Relaxed structures from a DFT study of gaseous SiF3(dmae); name: (2-dimethylaminoethoxy)trifluorosilane

They can include metastable forms and fragments. An ion may have rearranged or come apart. Learned potentials proposed many of the starting structures.

The neutral form of SiF3(dmae) (4 C, 3 F, 10 H, 1 N, 1 O and 1 Si atoms, singlet), relaxed in ωB97X-D3(BJ):
20
pbc="F F F"
Si 1.278 0.663 -1.188
F 2.097 1.331 -2.401
F 1.837 1.631 -0.036
F 1.964 -0.787 -1.204
O -0.209 0.809 -1.877
C -1.364 0.148 -1.417
C -0.965 -0.826 -0.312
N 0.088 -0.156 0.462
C -0.471 0.939 1.276
C 0.815 -1.092 1.333
H -2.092 0.893 -1.055
H -1.832 -0.393 -2.255
H -0.525 -1.733 -0.752
H -1.823 -1.12 0.319
H -1.261 0.558 1.947
H 0.331 1.388 1.873
H -0.889 1.721 0.629
H 1.185 -1.937 0.74
H 1.675 -0.572 1.777
H 0.16 -1.466 2.139

The cation of SiF3(dmae) (4 C, 3 F, 10 H, 1 N, 1 O and 1 Si atoms, charge +1, doublet), relaxed in ωB97X-D3(BJ):
20
pbc="F F F"
Si 1.142 0.578 -2.236
F 0.793 1.773 -3.183
F 1.76 1.179 -0.903
F 2.164 -0.406 -2.886
O -0.17 -0.274 -1.813
C -1.248 0.246 -1.063
C -1.377 -0.53 0.262
N -0.198 -0.344 1.084
C 0.832 -1.356 1.087
C -0.014 0.864 1.853
H -1.136 1.326 -0.865
H -2.186 0.098 -1.62
H -1.489 -1.602 0.048
H -2.254 -0.16 0.815
H 1.767 -0.949 1.489
H 0.487 -2.196 1.719
H 0.966 -1.737 0.063
H -0.924 1.475 1.836
H 0.249 0.591 2.889
H 0.836 1.425 1.425

The neutral form of SiF2(dmae) (4 C, 2 F, 10 H, 1 N, 1 O and 1 Si atoms, doublet), relaxed in ωB97X-D3(BJ):
19
pbc="F F F"
Si -1.28 -1.156 0.911
F -2.166 -2.362 1.537
F -1.362 -0.063 2.11
O 0.217 -1.879 0.954
C 1.39 -1.219 0.545
C 1.11 0.271 0.349
N -0.218 0.395 -0.267
C -0.225 -0.025 -1.673
C -0.794 1.735 -0.119
H 2.173 -1.35 1.31
H 1.766 -1.678 -0.387
H 1.061 0.771 1.326
H 1.893 0.76 -0.259
H 0.422 0.628 -2.285
H 0.121 -1.063 -1.76
H -1.255 0.021 -2.054
H -0.791 2.019 0.94
H -0.226 2.478 -0.706
H -1.835 1.718 -0.472

The cation of SiF2(dmae) (4 C, 2 F, 10 H, 1 N, 1 O and 1 Si atoms, charge +1, singlet), relaxed in ωB97X-D3(BJ):
19
pbc="F F F"
Si -0.79 0.121 -1.48
F -2.279 0.58 -1.407
F -0.678 -1.182 -2.335
O 0.299 1.257 -1.773
C 1.322 1.346 -0.764
C 1.248 0.071 0.083
N -0.213 -0.298 0.215
C -0.901 0.586 1.215
C -0.389 -1.735 0.595
H 1.153 2.259 -0.174
H 2.301 1.425 -1.256
H 1.739 -0.764 -0.438
H 1.694 0.182 1.082
H -1.964 0.32 1.256
H -0.435 0.433 2.198
H -0.803 1.637 0.916
H 0.056 -1.898 1.586
H 0.102 -2.374 -0.149
H -1.462 -1.966 0.628

The anion of SiF2(dmae) (4 C, 2 F, 10 H, 1 N, 1 O and 1 Si atoms, charge -1, singlet), relaxed in ωB97X-D3(BJ):
19
pbc="F F F"
Si -3.609 -0.272 0.074
F -3.919 1.388 0.024
F -3.614 -0.376 1.759
O -1.904 -0.206 -0.157
C -1.078 0.635 0.61
C 0.294 0.829 -0.033
N 1.232 -0.28 0.149
C 2.558 0.089 -0.301
C 0.795 -1.507 -0.502
H -0.937 0.23 1.631
H -1.543 1.632 0.717
H 0.761 1.717 0.428
H 0.147 1.056 -1.114
H 3.266 -0.735 -0.107
H 2.913 0.979 0.245
H 2.597 0.32 -1.392
H 0.753 -1.4 -1.61
H -0.212 -1.778 -0.164
H 1.5 -2.321 -0.258
